Relaxed surfaces of NdScSn (I4/mmm)

Miller indices refer to the conventional cell with roughly a = 4.5 Å, c = 16.6 Å. A slab's termination, or an adsorbate's site, needn't be the most stable one. Unless it was free, the lattice is the bulk crystal's, which may come from another functional.

A (112) slab (8 Nd, 8 Sc and 8 Sn atoms, net moment 9.7 μB), relaxed in r2SCAN:
24
Lattice="6.3889 0 0 0 8.9108 0 0 0 25.9589" pbc="T T F"
Sn 0 0.778 7.77
Nd 3.194 1.534 8.201
Sc 1.553 7.262 8.548
Sc 4.835 7.262 8.548
Nd 0 3.878 9
Sn 3.194 4.728 9.124
Sn 3.194 8.565 10.785
Nd 0 0.43 11.063
Sc 1.606 6.04 11.475
Sc 4.782 6.04 11.475
Nd 3.194 2.786 11.917
Sn 0 3.551 12.223
Sn 0 7.4 13.736
Nd 3.194 8.165 14.042
Sc 1.606 4.911 14.484
Sc 4.782 4.911 14.484
Nd 0 1.61 14.896
Sn 3.194 2.386 15.174
Sn 3.194 6.223 16.835
Nd 0 7.072 16.959
Sc 1.553 3.688 17.411
Sc 4.835 3.688 17.411
Nd 3.194 0.506 17.758
Sn 0 1.262 18.189

A (001) slab (4 Nd, 4 Sc and 4 Sn atoms, net moment 3.8 μB), relaxed in r2SCAN:
12
Lattice="4.5176 0 0 0 4.5176 0 0 0 29.6683" pbc="T T F"
Nd 0 0 7.915
Sn 2.259 2.259 8.538
Sc 2.259 0 10.675
Sc 0 2.259 10.675
Sn 2.259 2.259 12.745
Nd 0 0 13.611
Nd 2.259 2.259 16.057
Sn 0 0 16.924
Sc 2.259 0 18.993
Sc 0 2.259 18.993
Sn 0 0 21.13
Nd 2.259 2.259 21.753

A (100) slab (10 Nd, 10 Sc and 10 Sn atoms, net moment 10.2 μB), relaxed in r2SCAN:
30
Lattice="4.5176 0 0 0 16.6371 0 0 0 24.5552" pbc="T T F"
Sc 2.259 8.319 7.586
Sc 2.259 0 7.779
Nd 0 2.922 7.815
Sn 0 6.219 7.8
Sn 0 10.418 7.8
Nd 0 13.715 7.815
Sc 0 8.319 9.897
Sc 0 0 10.021
Sn 2.259 2.107 9.978
Nd 2.259 5.452 10.025
Nd 2.259 11.185 10.025
Sn 2.259 14.53 9.978
Sc 2.259 0 12.278
Nd 0 2.913 12.278
Sn 0 6.284 12.278
Sc 2.259 8.319 12.278
Sn 0 10.353 12.278
Nd 0 13.724 12.278
Sc 0 0 14.534
Nd 2.259 5.452 14.53
Nd 2.259 11.185 14.53
Sn 2.259 2.107 14.577
Sn 2.259 14.53 14.577
Sc 0 8.319 14.658
Nd 0 2.922 16.741
Nd 0 13.715 16.741
Sc 2.259 0 16.776
Sn 0 6.219 16.755
Sn 0 10.418 16.755
Sc 2.259 8.319 16.969

A (301) slab (14 Nd, 14 Sc and 14 Sn atoms, net moment 14.3 μB), relaxed in r2SCAN with the first 16 atoms held:
42
Lattice="4.5176 0 0 -2.2588 25.0577 0 0 0 25.7554" pbc="T T F"
Nd 2.259 10.984 11.022
Sn 2.259 14.297 11.322
Sc 0 16.366 11.509
Sn 2.259 18.435 11.697
Nd 2.259 21.747 11.996
Sc 0 24.65 12.259
Nd 0 2.496 12.522
Sn 0 5.808 12.822
Sc 2.259 7.877 13.009
Sn 0 9.947 13.196
Nd 0 13.259 13.496
Sc 2.259 16.162 13.759
Nd 0 19.065 14.022
Sn 0 22.378 14.322
Sc 2.259 24.447 14.509
Sn 2.259 1.458 14.696
Sc 2.259 0.032 7.865
Nd 0 2.88 8.123
Sc 2.259 8.319 8.349
Sn 0 6.208 8.364
Sn 0 10.389 8.758
Nd 0 13.68 9.072
Sc 2.259 16.576 9.287
Nd 0 19.441 9.632
Sn 0 22.794 9.802
Sc 2.259 24.808 10.026
Sn 2.259 1.909 10.199
Nd 2.259 5.242 10.502
Sc 0 8.097 10.656
Nd 2.259 4.795 14.987
Sc 0 7.633 15.353
Nd 2.259 10.499 15.495
Sn 2.259 13.948 15.906
Sc 0 16.1 16.107
Sn 2.259 18.068 16.095
Nd 2.259 21.359 16.406
Sc 0 24.238 16.731
Nd 0 2.071 16.941
Sn 0 5.337 17.262
Sc 2.259 7.38 17.67
Sn 0 9.454 17.684
Nd 0 12.595 17.653

A (101) slab (12 Nd, 12 Sc and 12 Sn atoms, net moment 12.1 μB), relaxed in r2SCAN:
36
Lattice="4.5176 0 0 0 17.2396 0 0 0 28.5992" pbc="T T F"
Sc 2.259 0.004 7.873
Nd 0 2.719 8.614
Nd 2.259 11.562 8.884
Sn 2.259 14.665 9.377
Sn 0 5.875 9.484
Sc 2.259 7.815 9.789
Sc 0 16.588 9.962
Sn 0 9.901 10.297
Sn 2.259 1.42 10.491
Nd 2.259 4.584 11.441
Nd 0 13.231 11.42
Sc 0 7.359 12.064
Sc 2.259 16.006 12.105
Nd 2.259 10.245 12.764
Nd 0 1.613 12.887
Sn 0 4.843 13.803
Sn 2.259 13.419 13.843
Sc 2.259 6.861 14.293
Sc 0 15.447 14.306
Sn 2.259 0.225 14.796
Sn 0 8.889 14.756
Nd 2.259 3.455 15.712
Nd 0 12.063 15.836
Sc 0 6.301 16.495
Sc 2.259 14.949 16.535
Nd 0 0.484 17.158
Nd 2.259 9.077 17.179
Sn 0 3.648 18.108
Sn 2.259 12.407 18.302
Sc 2.259 5.719 18.637
Sc 0 14.493 18.811
Sn 2.259 16.432 19.115
Sn 0 7.642 19.222
Nd 0 10.746 19.715
Nd 2.259 2.349 19.986
Sc 0 5.064 20.726

A (213) slab (24 Nd, 24 Sc and 24 Sn atoms, net moment 27.1 μB), relaxed in r2SCAN:
72
Lattice="10.1017 0 0 -2.0203 17.7068 0 0 0 26.9098" pbc="T T F"
Sc -0.064 17.378 7.993
Nd 3.191 5.34 8.148
Nd 2.039 14.37 8.059
Sn 6.015 6.622 8.435
Sn 5.044 15.437 8.454
Sc 3.947 8.874 8.821
Sc 3.1 17.664 8.839
Sn 3.138 2.235 8.893
Sn 2.168 11.252 8.958
Sc 8.202 0.258 9.555
Nd 6.069 3.465 9.708
Sc 6.986 9.143 9.668
Nd 5.067 12.333 9.683
Nd 9.004 6.149 9.819
Nd 8.078 15.026 9.756
Sn 1.957 7.218 10.315
Sc 0.076 9.603 10.344
Sn 1.003 16.097 10.466
Sc 1.049 0.794 10.675
Sn 8.1 11.8 10.739
Sn 9.082 2.998 10.808
Nd 2.026 4.107 11.548
Sc 4.03 1.053 11.583
Nd 5.022 6.806 11.609
Sc 2.984 9.949 11.586
Nd 1.024 12.964 11.552
Nd 4.066 15.67 11.611
Sn 8.079 7.949 12.241
Sn 7.086 16.805 12.259
Sc 7.071 1.348 12.422
Sc 6.062 10.249 12.487
Sn 5.074 3.678 12.769
Sn 4.048 12.546 12.758
Nd 8.102 4.808 13.446
Sc -0.95 10.565 13.36
Nd 7.099 13.635 13.35
Nd 0.989 7.503 13.464
Sc -0.06 1.747 13.55
Nd -0.028 16.383 13.559
Sn 4.018 8.633 14.141
Sn 3.023 17.471 14.152
Sc 3.03 2.062 14.422
Sc 2.02 10.963 14.487
Sn 1.013 4.363 14.668
Sn -0.015 13.213 14.651
Sc 6.108 2.362 15.324
Nd 4.07 5.505 15.301
Sc 5.061 11.258 15.327
Nd 3.006 14.348 15.298
Nd 7.066 8.204 15.361
Nd 6.047 17.054 15.358
Sn 0.01 9.313 16.102
Sn 0.992 0.512 16.171
Sc 8.043 11.517 16.235
Sn 6.068 13.921 16.443
Sc 9.016 2.708 16.566
Sn 7.135 5.093 16.594
Nd 0.087 6.162 17.091
Sc 2.105 3.168 17.242
Nd 3.023 8.846 17.201
Nd -1.007 14.992 17.153
Nd 2.004 17.685 17.227
Sc 0.889 12.053 17.355
Sn 6.924 1.059 17.952
Sn 5.953 10.077 18.016
Sc 5.144 3.437 18.089
Sc 3.971 12.354 18.071
Sn 3.076 5.69 18.475
Sn 2.027 14.581 18.456
Nd 5.901 6.971 18.761
Sc 7.135 12.64 18.917
Nd 5.032 15.648 18.851

A (213) slab (12 Nd, 12 Sc and 12 Sn atoms, net moment 13.6 μB), relaxed in r2SCAN with the first 15 atoms held:
36
Lattice="8.9108 0 0 1.1452 10.0366 0 0 0 26.8611" pbc="T T F"
Sc 7.193 0.196 11.508
Nd 5.045 8.575 11.459
Nd 1.576 1.854 11.557
Sn 0.794 4.993 12.219
Sc 7.193 3.246 12.457
Sn 4.681 1.499 12.695
Nd 3.899 4.639 13.358
Sc 7.193 6.296 13.406
Nd 1.576 7.954 13.455
Sn 8.56 1.057 14.117
Sc 7.193 9.347 14.355
Sn 4.681 7.6 14.593
Nd 2.754 0.702 15.256
Sc 6.048 2.36 15.305
Nd 9.342 4.018 15.353
Nd 3.954 9.891 8.068
Sn 1.862 2.819 8.379
Sc 8.34 1.018 8.746
Sn 6.956 9.531 8.908
Sc 8.38 4.051 9.641
Nd 5 2.506 9.656
Nd 2.682 5.709 9.786
Sn 1.962 8.871 10.266
Sc 8.289 7.263 10.383
Sn 5.863 5.441 10.728
Sn 8.561 7.18 16.067
Sc 6.132 5.366 16.244
Sn 3.535 3.679 16.436
Nd 2.821 6.818 17.116
Nd 8.214 0.094 17.186
Sc 5.951 8.404 17.266
Sn 7.372 3.137 17.991
Sc 4.853 1.441 18.076
Sn 3.539 9.794 18.402
Nd 1.682 2.853 18.817
Sc 4.935 4.587 18.917

A (101) slab (6 Nd, 6 Sc and 6 Sn atoms, net moment 6 μB), relaxed in r2SCAN with the first 6 atoms held:
18
Lattice="4.5176 0 0 -2.2588 8.6198 0 0 0 27.8354" pbc="T T F"
Sc 0 7.436 12.12
Nd 0 1.629 12.884
Sn 0 4.839 13.755
Sc 2.259 6.844 14.3
Sn 2.259 0.229 14.844
Nd 2.259 3.439 15.716
Sc 2.259 0.008 7.858
Nd 0 2.726 8.644
Sn 0 6.03 9.371
Sc 2.259 7.965 9.932
Sn 2.259 1.435 10.498
Nd 2.259 4.649 11.377
Sc 0 6.291 16.504
Nd 0 0.466 17.181
Sn 0 3.729 18.209
Sc 2.259 5.789 18.766
Sn 0 7.693 19.126
Nd 2.259 2.133 19.707

A (312) slab (16 Nd, 16 Sc and 16 Sn atoms, net moment 17.8 μB), relaxed in r2SCAN:
48
Lattice="8.9108 0 0 4.3301 13.5317 0 0 0 26.0806" pbc="T T F"
Sn 9.706 3.304 7.864
Sc 8.631 0.507 8.104
Nd 8.256 10.287 8.12
Sc 6.203 7.211 8.31
Sn 11.245 11.55 8.424
Nd 3.825 4.235 8.524
Sc 4.804 10.021 9.229
Sn 6.372 12.62 9.18
Nd 9.354 6.121 9.428
Sc 7.286 3.248 9.489
Sn 3.576 7.222 9.731
Nd 5.072 0.256 9.766
Sn 7.44 8.556 10.614
Nd 1.574 2.006 10.781
Sc 12.679 12.552 10.885
Sc 6.05 5.818 11.067
Nd 10.551 9.647 11.098
Sn 4.725 3.085 11.308
Sn 8.566 4.39 12.054
Nd 7.053 11.437 12.112
Sc 4.849 8.535 12.193
Sc 7.226 1.679 12.333
Nd 2.78 5.459 12.511
Sn 10.162 12.524 12.667
Sn 0.789 0.233 13.414
Nd 8.17 7.297 13.57
Sc 3.725 11.077 13.748
Sc 6.101 4.221 13.888
Nd 3.898 1.319 13.969
Sn 11.296 8.367 14.026
Sn 6.226 9.672 14.773
Nd 9.31 3.109 14.982
Sc 4.901 6.938 15.014
Sc 7.182 0.205 15.195
Nd 9.376 10.751 15.299
Sn 3.511 4.2 15.466
Sn 7.374 5.534 16.35
Nd 5.879 12.5 16.315
Sc 3.664 9.508 16.591
Nd 10.507 6.636 16.652
Sn 4.578 0.136 16.901
Sc 6.146 2.735 16.851
Nd 7.126 8.521 17.556
Sn 8.616 1.206 17.656
Sc 4.747 5.545 17.771
Nd 2.694 2.469 17.961
Sc 11.23 12.249 17.976
Sn 10.156 9.452 18.216

A (314) slab (16 Nd, 16 Sc and 16 Sn atoms, net moment 17.5 μB), relaxed in r2SCAN with the first 23 atoms held:
48
Lattice="8.9108 0 0 2.2903 14.1012 0 0 0 27.4088" pbc="T T F"
Nd 5.045 2.075 11.542
Sc 8.338 3.711 11.813
Sn 6.971 8.999 11.814
Sc 9.483 10.762 11.813
Sn 3.085 12.525 11.813
Nd 2.721 5.347 12.085
Nd 6.19 12.021 12.893
Sn 5.826 4.843 13.165
Sc 8.338 6.606 13.164
Sn 1.939 8.369 13.164
Sc 9.483 13.657 13.164
Nd 1.576 1.191 13.436
Nd 5.045 7.865 14.244
Sn 4.681 0.687 14.516
Sc 7.193 2.45 14.516
Sn 0.794 4.213 14.515
Sc 8.338 9.501 14.516
Nd 2.721 11.137 14.787
Nd 3.899 3.709 15.595
Sn 8.56 0.057 15.866
Sc 7.193 5.345 15.867
Sn 5.826 10.632 15.867
Sc 8.338 12.395 15.867
Sc 0.557 1.987 7.929
Nd 3.81 3.695 8.285
Sn 7.027 3.311 9.041
Sn 3.077 6.705 9.086
Sc 9.533 4.992 9.192
Sc 10.645 12.074 9.203
Nd 4.962 13.729 9.521
Nd 6.177 6.223 10.269
Sc 9.564 7.929 10.373
Sn 8.119 13.115 10.439
Sc 8.243 0.846 10.473
Sn 1.933 2.568 10.52
Nd 3.783 9.482 10.732
Nd 1.568 6.956 16.082
Nd 5.089 13.725 16.833
Sn 9.693 9.975 17.127
Sc 6.023 1.281 17.198
Sn 4.704 6.527 17.276
Sc 7.295 8.238 17.307
Nd 0.469 2.817 17.391
Nd 3.752 9.448 17.942
Sc 6.049 4.154 18.494
Sn 8.562 5.731 18.518
Sn 3.612 2.322 18.607
Nd 2.664 5.237 19.284

A (107) slab (10 Nd, 10 Sc and 10 Sn atoms, net moment 8.9 μB), relaxed in r2SCAN with the first 13 atoms held:
30
Lattice="4.5176 0 0 -2.2588 17.8664 0 0 0 27.6108" pbc="T T F"
Sc 0 17.741 11.702
Sn 2.259 12.776 11.967
Nd 0 10.387 12.277
Sc 2.259 15.742 12.754
Nd 2.259 3.231 13.23
Sn 0 0.842 13.541
Sc 0 13.743 13.805
Sn 2.259 8.778 14.07
Nd 0 6.389 14.381
Sc 2.259 11.744 14.857
Nd 0 17.1 15.333
Sn 2.259 14.711 15.644
Sc 0 9.745 15.909
Sn 0 2.75 7.843
Nd 2.259 0.565 8.16
Sc 2.259 3.823 9.467
Sn 2.259 16.709 9.854
Nd 0 14.434 10.299
Sc 0 1.838 10.617
Sn 0 4.868 11.337
Nd 2.259 7.151 11.321
Sn 2.259 4.769 16.142
Nd 0 2.498 16.434
Sc 2.259 7.736 16.969
Nd 0 13.04 17.316
Sn 2.259 10.734 17.786
Sc 0 5.75 18.025
Sc 2.259 3.813 18.995
Nd 0 8.952 19.419
Sn 2.259 6.673 19.78

A (105) slab (8 Nd, 8 Sc and 8 Sn atoms, net moment 7.3 μB), relaxed in r2SCAN with the first 7 atoms held:
24
Lattice="4.5176 0 0 -2.2588 14.0269 0 0 0 26.903" pbc="T T F"
Sc 2.259 1.296 12.112
Nd 2.259 4.843 13.119
Sn 2.259 10.453 13.118
Sc 2.259 13.504 13.451
Sn 0 2.528 13.785
Nd 0 8.138 13.784
Sc 0 11.685 14.791
Sn 0 3.56 7.86
Nd 2.259 1.434 8.498
Sc 2.259 4.85 9.306
Sn 0 0.02 10.459
Nd 2.259 8.417 10.633
Sc 0 3.074 10.734
Sn 0 6.172 11.005
Nd 0 11.747 11.136
Nd 2.259 1.227 15.78
Sn 2.259 6.814 15.77
Sc 2.259 9.87 16.15
Nd 0 4.621 16.399
Sn 2.259 12.93 16.485
Sc 0 8.071 17.485
Nd 0 11.45 18.394
Sc 2.259 6.299 18.737
Sn 2.259 9.24 19.084

A (310) slab (16 Nd, 16 Sc and 16 Sn atoms, net moment 17.5 μB), relaxed in r2SCAN:
48
Lattice="10.9645 0 0 1.6577 10.8385 0 0 0 26.9488" pbc="T T F"
Sn 7.931 6.813 7.877
Nd 10.408 8.884 7.995
Sc 8.066 3.892 8.43
Sc 3.078 9.066 8.647
Sn 7.564 0.874 9.074
Sn 10.789 3.634 9.345
Nd 2.161 5.788 9.288
Nd 6.777 9.421 9.365
Sc 10.547 0.69 9.709
Sc 5.894 6.025 9.831
Sn 2.533 0.275 10.507
Nd 5.121 2.431 10.57
Sn 11.975 8.432 10.669
Nd 9.438 6.27 10.757
Sc 8.703 2.719 11.301
Sc 3.988 8.144 11.448
Sn 3.826 5.127 11.955
Nd 9.48 10.067 12.001
Nd 1.294 2.991 12.11
Sn 6.943 7.848 12.132
Sc 6.779 4.877 12.727
Sc 2.126 10.419 12.675
Sn 6.594 1.922 13.397
Nd 5.704 10.581 13.445
Nd 1.334 6.76 13.504
Sn 9.751 4.581 13.552
Sc 9.566 1.626 14.222
Sc 4.912 6.923 14.274
Nd 4.087 3.512 14.839
Sn 11.06 9.493 14.816
Nd 8.523 7.275 14.948
Sn 1.554 1.376 14.994
Sc 3.05 9.197 15.501
Sc 7.642 3.784 15.648
Nd 6.907 0.233 16.192
Sn 6.027 8.909 16.279
Nd 11.224 4.072 16.379
Sn 2.848 6.228 16.442
Sc 10.451 0.478 17.118
Sc 5.798 5.813 17.24
Sn 5.556 2.869 17.604
Nd 11.226 7.921 17.584
Nd 3.22 0.715 17.661
Sn 8.781 5.629 17.874
Sc 3.96 8.276 18.302
Sc 8.279 2.611 18.518
Nd 7.595 8.458 18.953
Sn 10.072 10.529 19.072

A (102) slab (12 Nd, 12 Sc and 12 Sn atoms, net moment 7.2 μB), relaxed in r2SCAN:
36
Lattice="4.5176 0 0 0 18.9322 0 0 0 27.4279" pbc="T T F"
Sn 0 5.405 7.85
Sc 2.259 7.186 8.624
Nd 2.259 11.013 8.573
Sc 2.259 16.765 8.896
Nd 2.259 3.676 9.285
Sn 0 9.091 9.571
Sn 2.259 13.923 9.772
Nd 0 0.283 10.268
Sc 0 6.157 10.663
Sc 0 15.629 10.774
Nd 0 12.059 11.424
Sn 0 3.288 11.676
Sn 2.259 17.501 11.782
Nd 2.259 8.84 12.031
Sc 2.259 5.154 12.666
Sc 2.259 14.586 12.773
Nd 2.259 1.523 13.295
Sn 0 7.021 13.613
Sn 2.259 11.675 13.815
Nd 0 17.174 14.133
Sc 0 4.11 14.655
Sc 0 13.542 14.762
Nd 0 9.857 15.397
Sn 0 1.195 15.646
Sn 2.259 15.408 15.752
Nd 2.259 6.637 16.004
Sc 2.259 3.067 16.654
Sc 2.259 12.539 16.764
Nd 2.259 18.413 17.16
Sn 0 4.773 17.656
Sn 2.259 9.605 17.857
Nd 0 15.02 18.142
Sc 0 1.931 18.532
Sc 0 11.511 18.804
Nd 0 7.683 18.854
Sn 2.259 13.292 19.578

A (116) slab (10 Nd, 10 Sc and 10 Sn atoms, net moment 11.5 μB), relaxed in r2SCAN:
30
Lattice="6.3889 0 0 0 12.6901 0 0 0 26.2045" pbc="T T F"
Nd 0 9.113 8.01
Sn 3.194 9.628 8.396
Sc 1.564 12.123 9.021
Sc 4.825 12.123 9.021
Sn 0 1.943 9.386
Nd 3.194 6.702 9.929
Nd 3.194 2.381 10.144
Sn 0 7.171 10.489
Sc 1.604 9.712 11.074
Sc 4.785 9.712 11.074
Sn 3.194 12.237 11.619
Nd 0 4.155 11.788
Nd 0 0.112 12.175
Sn 3.194 4.715 12.48
Sc 1.597 7.287 13.102
Sc 4.792 7.287 13.102
Sn 0 9.86 13.725
Nd 3.194 1.772 14.029
Nd 3.194 10.42 14.416
Sn 0 2.337 14.586
Sc 1.591 4.862 15.131
Sc 4.798 4.862 15.131
Sn 3.194 7.403 15.716
Nd 0 12.193 16.06
Nd 0 7.873 16.276
Sn 3.194 12.632 16.819
Sc 1.63 2.452 17.184
Sc 4.759 2.452 17.184
Sn 0 4.947 17.808
Nd 3.194 5.462 18.194

A (104) slab (14 Nd, 14 Sc and 14 Sn atoms, net moment 13.3 μB), relaxed in r2SCAN with the first 18 atoms held:
42
Lattice="4.5176 0 0 0 24.5629 0 0 0 27.7581" pbc="T T F"
Nd 2.259 23.238 11.734
Sc 2.259 2.311 12.348
Sn 2.259 11.523 12.35
Sc 2.259 14.592 12.348
Sn 2.259 17.661 12.347
Nd 2.259 5.947 12.963
Nd 0 9.294 13.264
Sc 0 0.649 13.878
Sn 0 3.718 13.877
Sc 0 12.931 13.878
Sn 0 22.143 13.88
Nd 0 16.567 14.493
Nd 2.259 19.914 14.794
Sn 2.259 8.2 15.41
Sc 2.259 11.269 15.408
Sn 2.259 14.338 15.407
Sc 2.259 23.55 15.408
Nd 2.259 2.623 16.023
Sn 0 4.112 7.875
Nd 2.259 2.069 8.734
Sc 2.259 5.551 9.17
Sn 2.259 14.748 9.425
Nd 2.259 9.228 10.116
Nd 0 12.658 10.218
Sn 0 7.042 10.718
Sc 0 16.177 10.739
Sn 0 0.877 10.836
Sc 0 3.937 10.787
Nd 0 19.854 11.638
Nd 0 6.095 16.259
Sn 0 18.813 16.913
Sn 0 0.401 16.962
Sc 0 9.658 16.971
Sc 0 21.89 16.956
Nd 0 13.177 17.546
Nd 2.259 16.704 17.766
Sc 2.259 8.032 18.405
Sn 2.259 10.982 18.406
Sc 2.259 20.248 18.484
Nd 2.259 23.701 19.022
Sc 0 18.613 19.914
Sn 0 21.579 19.944

A (305) slab (16 Nd, 16 Sc and 16 Sn atoms, net moment 15.9 μB), relaxed in r2SCAN with the first 23 atoms held:
48
Lattice="4.5176 0 0 -2.2588 27.3923 0 0 0 28.0379" pbc="T T F"
Sn 2.259 14.196 11.705
Nd 0 19.675 11.706
Sc 0 25.53 11.876
Nd 2.259 3.992 12.046
Sn 0 9.471 12.046
Sc 0 16.088 12.562
Nd 0 0.793 13.078
Sn 0 22.706 13.077
Sc 0 6.647 13.248
Nd 0 12.502 13.418
Sn 2.259 17.981 13.418
Sc 2.259 24.598 13.934
Sn 0 3.823 14.449
Nd 2.259 9.303 14.449
Sc 2.259 15.157 14.62
Nd 2.259 21.011 14.79
Sn 0 26.491 14.79
Sc 2.259 5.716 15.306
Sn 2.259 12.333 15.821
Nd 0 17.813 15.821
Sc 0 23.667 15.992
Nd 2.259 2.129 16.162
Sn 0 7.609 16.162
Sc 0 27.383 7.876
Sn 0 24.646 9.012
Nd 0 2.548 9.068
Sc 0 8.484 9.216
Sc 2.259 26.426 9.829
Sn 0 5.69 10.309
Nd 2.259 11.047 10.422
Sc 2.259 16.977 10.589
Nd 2.259 22.943 10.646
Sn 2.259 0.994 10.702
Sc 2.259 7.501 11.16
Sc 0 14.304 16.777
Nd 2.259 26.341 17.12
Nd 0 10.591 17.326
Sn 0 20.884 17.303
Sc 0 4.837 17.38
Sn 2.259 16.119 17.462
Sc 2.259 22.835 18.165
Nd 2.259 19.062 18.537
Nd 2.259 7.429 18.568
Sn 0 2.021 18.678
Sn 0 24.656 18.808
Sc 2.259 3.981 19.511
Nd 2.259 0.199 19.874
Sn 0 5.813 20.131

A (103) slab (12 Nd, 12 Sc and 12 Sn atoms, net moment 11.9 μB), relaxed in r2SCAN:
36
Lattice="4.5176 0 0 0 21.4586 0 0 0 26.0277" pbc="T T F"
Sc 2.259 21.301 7.887
Sn 0 7.583 8.216
Sn 2.259 18.391 8.343
Nd 2.259 5.624 9.314
Sc 2.259 9.205 9.296
Nd 0 16.345 9.535
Sc 0 19.9 9.552
Nd 0 2.036 9.69
Nd 2.259 13.036 9.879
Sn 0 10.915 10.607
Sn 2.259 0.128 10.889
Sc 0 7.821 11.112
Sc 2.259 18.554 11.358
Sn 0 4.795 11.591
Sn 2.259 15.552 11.847
Nd 2.259 2.766 12.882
Sc 2.259 6.455 12.891
Nd 2.259 10.197 12.949
Nd 0 13.431 13.079
Sc 0 17.173 13.137
Nd 0 20.862 13.146
Sn 0 8.076 14.181
Sn 2.259 18.833 14.436
Sc 0 5.075 14.67
Sc 2.259 15.808 14.916
Sn 0 2.042 15.139
Sn 2.259 12.713 15.421
Nd 0 10.592 16.149
Nd 2.259 0.133 16.338
Sc 2.259 3.728 16.476
Nd 2.259 7.284 16.492
Sc 0 14.423 16.732
Nd 0 18.004 16.713
Sn 0 5.238 17.685
Sn 2.259 16.045 17.812
Sc 0 2.327 18.141

A (102) slab (12 Nd, 12 Sc and 12 Sn atoms, net moment 11.9 μB), relaxed in r2SCAN with the first 13 atoms held:
36
Lattice="4.5176 0 0 0 18.9322 0 0 0 28.4214" pbc="T T F"
Nd 2.259 8.794 12.128
Sc 2.259 5.154 12.721
Sc 2.259 14.62 12.721
Nd 2.259 1.515 13.315
Sn 0 6.98 13.713
Sn 2.259 11.717 13.715
Nd 0 17.182 14.113
Sc 0 4.076 14.706
Sc 0 13.542 14.706
Nd 0 9.903 15.3
Sn 0 1.172 15.7
Sn 2.259 15.368 15.698
Nd 2.259 6.638 16.098
Sn 0 5.392 7.909
Nd 2.259 10.98 8.563
Sc 2.259 7.178 8.654
Nd 2.259 3.673 9.357
Sn 0 9.077 9.623
Sn 2.259 13.822 9.846
Nd 0 0.443 10.336
Sc 0 15.587 10.628
Sc 0 6.174 10.719
Nd 0 12.021 11.406
Sn 2.259 17.499 11.625
Sn 0 3.32 11.754
Sc 2.259 3.078 16.731
Sc 2.259 12.479 16.697
Nd 2.259 18.39 17.175
Sn 0 4.82 17.711
Sn 2.259 9.537 17.657
Nd 0 14.958 18.096
Sc 0 1.965 18.598
Sc 0 11.432 18.663
Nd 0 7.874 19.179
Sn 2.259 13.159 19.611
Sc 2.259 10.345 20.544

A (307) slab (18 Nd, 18 Sc and 18 Sn atoms, net moment 17.8 μB), relaxed in r2SCAN with the first 23 atoms held:
54
Lattice="4.5176 0 0 -2.2588 29.5431 0 0 0 28.7163" pbc="T T F"
Sn 2.259 19.435 12.052
Sc 2.259 7.027 12.212
Sn 0 24.161 12.372
Nd 2.259 3.356 12.56
Sc 2.259 16.472 12.848
Nd 0 0.044 13.136
Sn 0 8.782 13.324
Sc 2.259 25.916 13.484
Sn 2.259 13.508 13.644
Nd 2.259 22.245 13.832
Sc 0 5.818 14.12
Nd 0 18.934 14.408
Sn 0 27.671 14.596
Sc 0 15.263 14.756
Sn 0 2.854 14.916
Nd 0 11.591 15.104
Sc 0 24.707 15.392
Nd 2.259 8.28 15.68
Sn 2.259 17.018 15.868
Sc 2.259 4.609 16.028
Sn 0 21.743 16.188
Nd 2.259 0.938 16.376
Sc 2.259 14.054 16.664
Sc 0 29.512 7.876
Sn 0 26.638 8.614
Sc 2.259 18.825 9.118
Nd 0 2.343 9.412
Sc 2.259 28.296 9.678
Sn 2.259 15.969 9.878
Nd 2.259 24.744 10.007
Sc 0 8.192 10.377
Nd 0 21.232 10.698
Sn 2.259 0.572 10.812
Sc 0 17.614 10.918
Sn 0 5.302 11.09
Nd 0 14.064 11.275
Sc 0 27.113 11.569
Nd 2.259 10.613 11.965
Nd 2.259 27.199 16.88
Sn 0 6.371 17.12
Nd 2.259 19.812 17.433
Sc 2.259 23.581 17.389
Sn 2.259 11.108 17.567
Sc 0 3.45 17.956
Nd 0 16.5 18.217
Sn 0 25.284 18.314
Nd 0 9.153 18.717
Sc 0 12.963 18.66
Sn 0 0.477 18.854
Nd 2.259 5.849 19.483
Sn 2.259 14.693 19.526
Nd 0 28.043 19.779
Sc 2.259 2.308 19.949
Sn 0 4.041 20.813

A (103) slab (6 Nd, 6 Sc and 6 Sn atoms, net moment 6 μB), relaxed in r2SCAN with the first 8 atoms held:
18
Lattice="4.5176 0 0 -2.2588 10.7293 0 0 0 25.5885" pbc="T T F"
Sn 2.259 0.184 10.823
Sc 0 7.876 11.263
Sn 0 4.839 11.702
Nd 2.259 2.763 12.924
Sc 2.259 6.449 13.014
Nd 2.259 10.136 13.104
Sn 0 8.06 14.326
Sc 0 5.023 14.765
Sc 0 10.654 7.838
Sn 0 7.729 8.256
Nd 2.259 5.68 9.419
Sc 2.259 9.243 9.487
Nd 0 2.143 9.693
Sn 0 1.991 15.31
Nd 0 10.641 16.22
Sc 2.259 3.702 16.615
Nd 2.259 7.26 16.596
Sn 0 5.316 17.684

A (114) slab (10 Nd, 10 Sc and 10 Sn atoms, net moment 11.7 μB), relaxed in r2SCAN:
30
Lattice="6.3889 0 0 3.1944 10.4889 0 0 0 26.6713" pbc="T T F"
Nd 3.194 0.52 7.916
Sn 6.389 1.192 8.224
Sn 3.194 6.281 8.269
Sc 1.628 3.748 8.354
Sc 4.761 3.748 8.354
Nd 6.389 6.852 8.901
Nd 3.194 8.95 10.192
Sc 1.597 1.725 10.797
Sc 4.792 1.725 10.797
Sn 6.389 9.579 10.753
Sn 6.389 4.354 10.868
Nd 3.194 5.013 11.349
Nd 6.389 7.008 12.829
Sn 3.194 7.688 13.31
Sc 4.792 10.276 13.336
Sc 7.986 10.276 13.336
Sn 3.194 2.375 13.361
Nd 6.389 3.055 13.842
Nd 3.194 5.05 15.322
Sn 6.389 5.709 15.803
Sn 6.389 0.484 15.918
Sc 4.792 8.338 15.874
Sc 7.986 8.338 15.874
Nd 3.194 1.113 16.479
Nd 6.389 3.211 17.77
Sc 4.761 6.315 18.317
Sc 8.017 6.315 18.317
Sn 3.194 3.782 18.402
Sn 6.389 8.871 18.448
Nd 3.194 9.543 18.755
